Relaxed structures: amorphous Bi58Ta19Hf18Ti5 oxide

A learned potential made each cell by melting and quenching, and DFT then relaxed it at 0 K.

A cell of the glass, with its volume free (Bi21Hf6O65Ta7Ti2), relaxed in r2SCAN+rVV10:
101
Lattice="11.4209 0 0 0 11.4209 0 0 0 11.4209" pbc="T T T"
O 6.997 8.156 0.036
O 5.83 0.265 0.211
Ta 10.375 0.322 0.232
O 1.39 6.269 0.344
Bi 3.73 10.214 0.581
Bi 0.508 8.564 0.687
O 8.608 11.226 0.696
O 2.248 3.188 0.888
O 7.615 2.301 1.051
Bi 4.712 3.672 1.3
O 10.966 4.66 1.278
O 4.835 7.704 1.51
O 11.288 10.561 1.467
O 3.386 5.373 1.587
Ta 6.934 0.496 1.725
O 10.653 1.672 1.688
Ta 1.417 4.789 1.698
O 8.122 4.999 1.687
O 2.358 8.672 1.733
O 2.906 0.356 1.755
Hf 9.714 6.212 1.797
Ti 6.528 8.283 1.814
Hf 1.277 1.563 1.858
O 6.763 10.053 2.303
O 8.258 7.686 2.454
O 10.93 7.803 2.531
Bi 8.996 3.029 2.611
O 5.562 1.381 2.72
O 1.218 3.28 3.077
O 5.367 4.556 3.173
Bi 9.33 9.471 3.167
O 1.35 5.946 3.251
O 8.062 0.999 3.374
Bi 3.374 7.786 3.42
O 4.314 9.78 3.49
O 9.97 5.747 3.83
O 6.026 7.807 3.807
Bi 3.89 0.473 3.915
O 1.115 0.824 3.878
Bi 7.247 5.631 4.123
O 7.57 3.388 4.396
Ta 0.085 6.916 4.404
O 1.499 8.191 4.641
Ti 6.901 1.665 4.84
O 7.911 9.543 4.832
Bi 4.167 4.252 4.936
O 10.218 8.449 4.939
Ta 5.886 9.371 4.923
Bi 0.288 2.502 4.985
O 5.853 11.301 4.954
O 4.975 2.334 5.312
Bi 0.932 10.505 5.651
O 2.178 2.841 5.843
O 5.678 5.505 5.789
O 4.205 8.863 5.828
O 0.386 5.767 5.906
O 10.85 0.589 6.003
O 2.778 0.139 6.118
O 8.083 6.553 6.141
O 7.883 1.38 6.271
Hf 8.712 8.508 6.436
O 6.547 8.601 6.655
Ta 3.231 1.746 7.111
Bi 10.062 5.231 7.326
Hf 6.373 6.619 7.352
O 10.289 7.589 7.409
Bi 2.183 5.696 7.524
Bi 9.418 0.795 7.646
O 4.027 3.564 7.619
O 4.778 0.878 7.743
O 8.871 10.063 7.72
O 10.839 3.108 7.759
O 2.003 7.771 7.888
Bi 3.886 9.042 7.901
O 0.95 10.25 7.946
O 4.606 7.064 8.19
O 1.969 1.535 8.449
O 6.427 4.94 8.565
O 0.381 5.602 8.652
O 7.735 7.51 8.782
Bi 0.17 8.38 8.846
Ta 4.801 4.246 9.249
O 5.802 9.955 9.263
O 7.452 0.928 9.37
Hf 5.427 0.531 9.575
O 9.413 4.642 9.563
O 3.08 5.113 9.551
Hf 1.517 11.358 9.696
Bi 11.347 3.61 9.789
Bi 7.805 9.54 9.775
O 5.187 2.611 10.043
O 10.857 10.697 10.111
O 3.506 0.127 10.186
Bi 7.91 2.788 10.324
O 9.857 1.953 10.471
Bi 7.88 6.196 10.581
O 2.026 9.57 10.613
O 5.211 5.102 11.071
O 0.893 1.078 11.228
Bi 3.532 6.69 11.278
O 9.647 7.07 11.375

A cell of the glass, with its volume free (Bi21Hf7O65Ta7Ti), relaxed in r2SCAN+rVV10:
101
Lattice="11.4955 0 0 0 11.4955 0 0 0 11.4955" pbc="T T T"
O 9.633 8.533 0.125
Ta 9.881 10.51 0.127
Bi 7.661 7.036 0.193
O 0.63 7.579 0.399
O 7.45 4.795 0.664
O 3.333 6.13 0.669
O 6.105 11.024 0.781
O 2.831 2.436 1.147
O 9.723 6.097 1.093
O 2.629 8.987 1.24
O 0.081 10.178 1.157
Bi 4.01 0.588 1.274
O 8.931 11.026 1.626
O 5.54 7.59 1.71
O 9.784 3.198 1.858
Hf 2.135 7.081 1.871
O 5.311 2.065 2.358
Hf 8.462 4.705 2.361
Bi 10.439 7.529 2.5
Bi 7.14 10.053 2.494
O 0.288 1.308 2.567
O 0.658 6.214 2.855
Bi 1.801 2.873 3.046
O 6.78 5.733 3.182
Ti 5.108 6.391 3.158
Bi 1.102 10.827 3.295
O 4.025 4.893 3.4
O 3.3 7.537 3.427
Bi 9.889 1.775 3.531
O 7.799 3.099 3.522
O 2.619 0.976 3.61
O 7.251 0.361 3.748
O 9.368 6.02 3.698
O 8.871 9.172 3.835
Ta 6.261 2.017 3.895
O 5.511 9.24 4.304
O 11.072 3.214 4.606
O 10.968 10.934 4.762
O 2.68 10.15 4.87
O 5.685 3.44 5.13
Bi 11.034 5.316 5.14
O 5.003 6.541 5.1
Hf 3.757 8.531 5.114
O 2.944 3.066 5.239
O 5.221 0.84 5.258
Ta 4.055 4.628 5.359
Ta 9.858 9.474 5.421
O 11.014 8.092 5.459
Bi 7.494 6.569 5.603
Bi 3.161 0.804 5.81
Bi 6.49 10.39 5.927
O 2.571 5.622 6.065
O 9.152 5.377 6.333
O 8.101 8.601 6.265
O 4.795 9.346 6.775
O 2.363 8.161 6.921
O 4.821 4.555 7.237
O 0.224 5.023 7.309
O 9.868 10.179 7.29
O 8.503 2.636 7.375
Bi 6.16 2.576 7.512
Bi 1.255 3.096 7.845
Hf 1.782 6.318 7.792
O 6.716 6.636 7.769
O 4.138 1.478 7.855
Bi 0.405 9.45 8.048
O 2.346 10.769 8.138
O 6.895 10.458 8.184
Bi 9.31 4.427 8.377
Hf 3.601 9.052 8.356
O 3.924 6.926 8.648
Bi 8.165 8.861 8.686
Ta 5.436 5.665 8.76
Bi 9.167 1.147 8.913
O 10.93 2.779 8.856
O 2.275 4.735 8.865
O 0.124 7.252 8.927
O 6.899 4.191 8.995
Hf 3.26 0.649 9.45
O 6.928 1.34 9.404
O 4.515 10.367 9.577
O 2.034 2.225 9.753
O 2.224 8.653 9.85
O 8.952 6.586 9.971
O 4.683 4.048 10.051
O 11.339 9.842 10.094
Hf 6.317 11.002 10.249
O 8.46 10.664 10.265
O 8.909 2.857 10.408
O 6.618 8.856 10.43
O 5.868 6.352 10.508
O 11.288 5.074 10.608
Ta 10.766 6.807 10.657
O 4.72 1.151 10.805
Bi 6.609 3.112 10.946
O 10.485 0.719 10.967
Bi 2.771 4.036 10.959
O 2.311 11.228 11.145
Ta 1.423 9.597 11.336
Bi 10.851 2.811 11.365
Bi 4.567 7.911 11.36

A cell of the glass, with its volume free (Bi21Hf6O65Ta7Ti2), relaxed in r2SCAN+rVV10:
101
Lattice="11.4448 0 0 0 11.4448 0 0 0 11.4448" pbc="T T T"
O 8.042 11.376 0.129
O 3.991 7.405 0.427
Bi 0.485 4.363 0.614
Bi 4.443 5.214 0.629
O 5.688 0.772 0.855
Bi 8.219 5.26 0.887
Hf 6.443 10.336 0.951
O 10.203 2.078 1.08
O 0.933 7.582 1.09
Ta 2.54 8.552 1.147
O 10.69 10.415 1.132
O 1.855 2.782 1.186
Bi 0.615 0.577 1.312
O 7.529 2.97 1.255
O 4.554 3.014 1.546
O 4.476 9.78 1.585
O 6.297 5.813 1.797
O 1.949 10.037 2.282
Hf 6.137 2.023 2.419
O 3.171 5.235 2.435
O 3.137 0.873 2.537
O 7.205 9.613 2.617
O 9.202 6.254 2.842
O 7.926 0.966 3.013
Bi 2.941 3.067 3.037
Bi 5.813 7.626 3.005
O 3.125 7.823 2.962
Bi 9.603 2.293 3.234
Ta 3.698 10.651 3.17
O 0.036 1.126 3.272
O 5.419 0.331 3.493
Bi 11.265 8.696 3.831
O 5.364 3.008 4.131
Ta 2.79 6.326 4.114
O 1.473 4.901 4.239
O 4.736 6.234 4.343
O 4.882 9.536 4.466
Bi 7.064 10.873 4.499
Ta 8.822 6.241 4.61
O 7.536 4.635 4.714
O 7.131 7.284 4.839
O 2.626 10.644 4.774
O 1.369 7.573 4.933
O 9.816 7.819 5.112
O 11.005 10.327 5.161
Bi 0.757 0.594 5.428
O 10.141 1.704 5.386
O 7.435 1.833 5.472
O 10.004 5.026 5.473
Ta 6.418 3.476 5.653
Bi 0.383 4.119 5.988
O 3.089 6.17 6.122
Ti 3.986 10.211 6.135
Bi 5.407 6.924 6.357
O 5.656 10.781 6.635
Ti 8.889 1.95 6.747
O 5.705 4.902 6.812
Ta 1.756 7.375 7.002
O 3.401 8.709 6.972
O 3.002 0.086 7.072
O 5.201 2.455 7.304
O 7.811 3.464 7.327
O 0.654 5.784 7.321
O 0.595 8.8 7.277
Bi 10.124 9.859 7.41
O 8.526 0.356 7.451
O 0.09 0.15 7.585
O 1.785 2.599 7.743
O 10.35 2.836 7.732
Hf 3.559 1.672 8.174
O 6.446 7.869 8.477
O 9.331 7.23 8.676
Bi 6.637 11.215 8.67
O 2.306 7.202 8.84
Hf 0.192 1.817 8.94
Bi 6.314 3.643 8.924
Bi 1.834 10.288 8.923
Bi 9.883 4.825 8.975
Bi 2.684 4.927 9.106
O 8.433 9.809 9.254
O 4.428 0.316 9.46
O 4.6 5.872 9.539
O 11.172 9.877 9.538
O 7.088 1.712 9.655
Ta 7.916 7.898 9.708
O 1.811 0.862 9.775
O 3.951 2.998 9.842
Bi 4.523 8.007 9.77
O 10.117 0.956 10.139
O 0.192 3.549 10.054
O 8.564 3.778 10.305
O 7.398 6.32 10.65
Bi 11.324 7.621 10.574
O 10.391 5.734 10.944
O 6.414 8.998 10.934
Hf 9.701 10.42 10.883
O 2.373 9.478 10.97
O 2.151 5.304 11.119
Hf 8.556 1.927 11.174
O 9.364 8.382 11.209
Bi 3.72 1.377 11.372

A cell of the glass, with its volume free (Bi20Hf7O63Ta6Ti2), relaxed in r2SCAN+rVV10:
98
Lattice="11.4341 0 0 0 11.4341 0 0 0 11.4341" pbc="T T T"
Bi 8.003 0.797 0.005
Bi 2.842 8.877 0.032
Ta 10.457 7.804 0.111
O 7.644 8.213 0.345
Ta 6.195 9.414 0.384
O 10.321 1.219 0.469
O 5.91 1.728 0.492
O 0.494 3.312 0.507
O 8.41 4.381 0.501
Ti 7.785 6.262 0.616
O 4.87 8.401 1.327
O 10.017 9.499 1.444
Hf 0.094 10.865 1.394
O 9.613 6.896 1.589
Bi 6.593 3.422 1.743
O 6.914 10.554 1.662
O 8.17 2.023 1.93
O 2.053 5.466 1.902
Bi 10.41 2.883 2.026
O 7.062 6.456 2.332
O 1.361 9.876 2.531
O 11.324 1.017 2.722
Bi 4.959 6.749 2.8
O 4.083 4.029 3.045
Bi 8.709 8.384 2.993
O 2.67 1.057 3.352
Bi 7.259 0.421 3.64
O 5.348 1.746 3.568
Ta 2.37 4.727 3.58
O 0.936 3.524 3.762
O 7.145 3.592 4.022
O 2.41 6.521 4.309
O 10.405 7.874 4.29
O 5.476 10.695 4.321
Bi 1.056 8.944 4.418
Ta 4 0.532 4.491
Bi 0.742 1.445 4.636
O 4.733 8.057 4.554
O 9.958 2.377 4.713
Hf 5.091 3.496 4.809
O 5.426 5.616 4.785
O 8.25 10.147 4.822
O 11.186 10.635 4.89
O 7.716 7.415 5.104
Ta 8.444 3.14 5.44
O 2.81 10.688 5.429
O 3.312 4.44 5.473
O 8.924 5.071 5.555
O 7.432 1.428 5.65
O 4.175 1.849 5.844
Bi 6.19 9.126 5.783
Hf 3.737 6.548 5.899
Hf 9.704 7.011 5.992
Hf 6.939 5.848 6.161
Bi 9.666 10.749 6.36
O 6.352 3.901 6.484
O 2.568 8.211 6.578
O 0.014 6.414 6.727
O 1.018 2.698 6.961
O 5.562 7.034 7.036
O 9.442 8.734 7.055
Ta 2.592 10.117 7.34
O 8.663 2.91 7.355
O 0.635 9.866 7.545
Bi 11.064 4.136 7.586
O 4.506 9.855 7.605
O 8.341 6.417 7.655
O 2.509 0.502 7.783
Bi 6.72 1.777 7.799
O 3.212 5.998 7.788
Bi 2.904 2.584 7.877
O 6.868 10.972 7.85
Bi 1.417 7.029 8.338
O 0.996 4.987 8.982
Bi 8.291 8.187 8.981
Ti 5.533 10.517 9.035
O 10.886 0.468 9.178
O 4.857 0.828 9.292
Bi 4.939 6.556 9.37
O 2.373 9.591 9.367
Hf 0.35 10.213 9.536
O 10.422 3.287 9.584
Bi 8.5 4.184 9.713
O 7.645 2.227 9.824
O 5.541 8.57 9.822
O 10.16 8.932 9.812
O 2.143 2.411 9.91
Hf 0.227 1.85 10.432
O 9.133 6.693 10.446
O 6.965 10.506 10.357
O 3.127 6.971 10.461
O 6.33 5.831 11.102
O 1.181 0.092 11.197
Bi 3.946 1.136 11.224
Bi 1.777 4.906 11.222
O 4.473 10.477 11.196
O 0.352 6.553 11.29
O 0.515 9.161 11.405

A cell of the glass, with its volume free (Bi21Hf6O65Ta7Ti2), relaxed in r2SCAN+rVV10:
101
Lattice="11.6432 0 0 0 11.6432 0 0 0 11.6432" pbc="T T T"
O 1.099 7.652 0.095
Hf 2.463 9.338 0.185
O 9.573 7.787 0.459
O 4.046 10.544 0.606
O 2.83 5.676 0.741
Bi 1.42 3.5 0.783
O 9.355 0.465 1.056
O 7.18 4.216 1.056
O 1.293 10.647 1.129
O 6.806 10.304 1.155
Ta 11.286 11.576 1.191
O 5.249 1.337 1.52
O 0.237 1.643 1.535
Bi 8.737 2.558 1.512
Ta 1.688 6.794 1.817
Bi 9.781 6.197 2.005
O 2.829 8.283 1.977
Bi 5.273 9.017 2.026
O 0.513 5.124 2.051
Bi 5.899 5.219 2.345
Bi 3.474 0.67 2.402
O 7.456 6.69 2.437
O 11.575 7.543 2.37
O 2.23 3.227 2.733
O 10.823 10.732 2.886
O 7.794 1.683 3.198
O 4.439 10.538 3.247
Bi 8.176 11.039 3.546
O 2.276 6.082 3.647
O 6.719 9.222 3.725
O 11.134 3.657 3.849
O 6.497 4.075 3.966
Ta 1.26 4.401 3.998
O 9.641 6.869 4.01
O 4.361 1.665 4.143
Bi 11.168 8.835 4.104
Bi 11.256 1.295 4.38
Hf 6.314 2.166 4.579
Bi 7.65 7.463 4.736
O 4.606 8.11 4.78
O 1.729 8.888 4.787
O 6.537 0.039 4.873
O 1.372 0.215 5.081
O 8.921 9.249 5.118
Hf 5.24 10.062 5.08
O 9.554 0.233 5.208
O 2.096 3.451 5.441
O 0.382 5.47 5.548
Bi 10.095 4.629 5.644
Bi 2.886 7.278 5.564
O 3.633 10.819 5.967
Bi 3.231 1.593 6.057
O 7.608 2.316 6.241
O 10.613 2.492 6.199
Ta 1.696 10.318 6.331
O 5.189 2.661 6.383
O 11.476 9.783 6.377
O 8.95 7.083 6.696
O 6.384 9.252 6.676
Hf 9.205 1.193 6.963
Bi 9.531 9.213 7.194
O 2.503 8.774 7.301
O 8.236 11.043 7.548
O 1.621 11.493 7.797
Ta 6.352 2.332 7.893
Bi 1.889 4.395 7.947
O 5.781 0.439 7.95
O 9.711 4.74 7.951
Ta 6.428 10.327 8.202
O 2.963 2.575 8.339
Bi 7.877 5.967 8.256
O 10.502 0.648 8.456
O 8.143 1.983 8.636
O 6.331 4.097 8.592
O 0.24 3.329 8.781
O 3.477 6.72 8.801
O 4.759 9.649 8.865
Ti 3.309 8.578 9.032
Bi 0.734 0.928 9.392
O 8.782 7.346 9.608
Ta 10.275 4.066 9.7
O 7.355 9.685 9.737
O 5.452 2.177 9.781
O 1.987 9.508 9.894
O 2.646 4.51 9.974
Ti 3.708 2.871 10.121
O 8.48 4.562 10.195
Bi 9.073 0.573 10.325
Bi 10.977 7.655 10.488
O 11.131 5.481 10.593
Hf 4.003 6.023 10.648
O 6.104 6.122 10.616
O 10.238 2.439 10.697
Hf 6.63 3.79 10.726
O 11.1 11.252 10.91
O 3.894 8.02 10.983
Bi 7.416 7.954 11.157
O 2.8 1.903 11.278
O 4.699 4.096 11.258
O 7.52 2.012 11.462
Bi 5.78 0.099 11.576

A cell of the glass, with its volume free (Bi21Hf6O65Ta7Ti2), relaxed in r2SCAN+rVV10:
101
Lattice="11.4964 0 0 0 11.4964 0 0 0 11.4964" pbc="T T T"
O 4.181 8.054 0.039
O 10.401 6.694 0.143
O 5.275 10.838 0.113
Hf 6.073 8.946 0.2
O 0.758 9.747 0.167
O 0.626 4.214 0.294
Hf 2.58 3.646 0.478
O 2.643 1.536 0.555
Bi 0.348 0.569 0.767
Hf 8.668 6.132 1.04
O 4.434 4.3 1.13
O 5.528 1.636 1.423
O 1.186 7.14 1.379
O 7.4 4.589 1.521
O 10.158 10.87 1.704
Bi 3.87 0.203 1.827
Bi 3.663 6.886 1.838
O 7.496 9.806 1.752
Bi 9.759 3 1.909
O 8.167 1.202 1.991
O 5.702 7.839 2.017
Ta 1.219 8.951 1.959
O 1.461 11.026 2.272
O 10.083 5.106 2.395
O 0.045 1.996 2.463
O 2.993 8.843 2.514
O 2.383 3.777 2.589
Ti 8.596 10.984 2.558
O 8.511 7.235 2.757
Bi 6.437 1.879 3.31
O 0.136 8.871 3.448
Bi 4.215 4.021 3.611
O 4.209 1.355 3.745
Bi 6.936 8.298 3.653
O 9.407 2.602 4.026
O 3.66 6.036 4.047
Bi 10.38 6.545 4.013
O 6.935 11.425 4.01
Bi 0.991 3.332 4.327
Bi 0.304 11.129 4.306
O 9.209 10.515 4.384
O 2.632 10.719 4.829
O 6.301 6.48 4.93
O 9.024 5.118 5.089
O 1.265 1.397 5.267
O 3.027 3.313 5.283
O 0.333 5.376 5.373
Hf 3.333 1.108 5.683
Ta 8.919 3.282 5.697
Ta 7.958 11.188 5.679
O 2.206 7.611 5.775
O 8.685 7.58 5.781
Bi 4.18 6.539 6.081
O 5.264 1.388 6.245
O 7.964 1.541 6.24
O 0.503 9.99 6.187
O 7.185 4.009 6.324
Ta 7.618 6.081 6.286
Ta 2.416 9.496 6.319
O 6.864 9.933 6.431
O 4.324 8.695 6.619
O 10.229 3.228 6.955
O 9.332 10.81 7.099
Bi 0.808 6.404 7.167
Bi 10.059 8.792 7.28
O 3.33 11.036 7.277
O 2.725 2.018 7.594
Hf 6.331 2.402 7.605
O 2.534 5.305 7.627
O 6.42 6.688 7.628
O 4.96 3.807 7.99
O 8.72 5.674 8.005
O 1.751 8.805 8.024
Bi 5.402 9.903 8.101
Ti 3.201 3.661 8.192
Bi 10.727 0.475 8.587
O 7.836 2.786 8.903
O 5.775 0.949 9.018
O 8.783 8.297 8.995
O 11.008 9.815 9.05
Bi 9.557 4.051 9.16
O 0.084 5.515 9.336
Bi 3.277 0.783 9.436
Hf 7.433 6.779 9.456
O 1.188 0.101 9.605
O 5.873 8.286 9.63
Bi 3.921 6.897 9.815
Ta 1.467 9.521 9.787
O 3.27 9.982 9.846
O 3.06 3.237 9.96
O 1.42 7.665 10.249
O 9.658 0.256 10.367
O 5.718 5.786 10.35
O 7.429 10.172 10.481
O 8.309 5.212 10.59
Bi 9.422 9.484 10.818
Bi 6.9 0.68 10.935
Ta 0.606 6.04 11.081
O 2.652 5.617 11.165
Bi 6.161 3.973 11.41
O 7.699 7.61 11.442
